Relaxed point defects in HfTa2C2 (Immm)

Each is one defect in a periodic cell, named by the atoms that it adds and removes. Nearby atoms may have rearranged, and its site needn't be the most stable one. Unless it was free, the lattice is the bulk crystal's, which may come from another functional.

One interstitial Cu atom (C30CuHf15Ta30), relaxed in r2SCAN with the lattice free:
76
Lattice="0 0 9.9022 -8.039 -6.5171 -4.9511 8.039 -6.5171 4.9511" pbc="T T T"
C -6.446 -6.493 -3.28
Ta -4.832 -6.507 -1.82
C -4.819 -8.683 -1.632
C -4.826 -4.336 -1.645
Hf -0.014 -12.747 -0.004
Hf -3.215 -8.683 -0.004
Hf -0.014 -8.683 -0.004
Hf -0.014 -4.619 -0.004
Hf -3.217 -4.366 -0.004
Cu -0.014 -2.166 -0.004
C -4.819 -8.683 1.624
C -4.826 -4.336 1.637
C -1.621 -8.683 1.657
C 1.593 -8.683 1.657
C -1.621 -4.355 1.671
C 1.593 -4.355 1.671
Ta -1.628 -10.842 1.848
Ta 1.6 -10.842 1.848
Ta -4.832 -6.507 1.812
Ta -1.628 -6.523 1.848
Ta 1.6 -6.523 1.848
Ta -1.646 -2.166 1.864
Ta 1.618 -2.166 1.864
Ta -0.014 -13.017 3.142
Ta -3.243 -8.683 3.124
Ta -0.014 -8.683 3.133
Ta 3.215 -8.683 3.124
Ta -3.235 -4.342 3.131
Ta -0.014 -4.349 3.142
Ta 3.207 -4.342 3.131
C -0.014 -10.849 3.31
C -6.446 -6.493 3.272
C -3.241 -6.513 3.306
C -0.014 -6.517 3.31
C 3.213 -6.513 3.306
C -0.014 -2.166 3.301
Hf -1.629 -10.848 4.947
Hf 1.601 -10.848 4.947
Hf -4.85 -6.482 4.947
Hf -1.629 -6.518 4.947
Hf 1.601 -6.518 4.947
Hf 4.822 -6.482 4.947
Hf -1.626 -2.166 4.947
Hf 1.598 -2.166 4.947
C -0.014 -10.849 6.583
C -3.241 -6.513 6.588
C -0.014 -6.517 6.583
C 3.213 -6.513 6.588
C 6.418 -6.493 6.622
C -0.014 -2.166 6.592
Ta -0.014 -13.017 6.751
Ta -3.243 -8.683 6.769
Ta -0.014 -8.683 6.761
Ta 3.215 -8.683 6.769
Ta -3.235 -4.342 6.763
Ta -0.014 -4.349 6.751
Ta 3.207 -4.342 6.763
Ta -1.628 -10.842 8.046
Ta 1.6 -10.842 8.046
Ta -1.628 -6.523 8.046
Ta 1.6 -6.523 8.046
Ta -1.646 -2.166 8.03
Ta 1.618 -2.166 8.03
Ta 4.804 -6.507 8.082
C -1.621 -8.683 8.236
C 1.593 -8.683 8.236
C -1.621 -4.355 8.223
C 1.593 -4.355 8.223
C 4.791 -8.683 8.27
C 4.798 -4.336 8.257
Hf 3.187 -8.683 9.898
Hf 3.189 -4.366 9.898
C 4.791 -8.683 11.526
C 4.798 -4.336 11.539
Ta 4.804 -6.507 11.714
C 6.418 -6.493 13.174
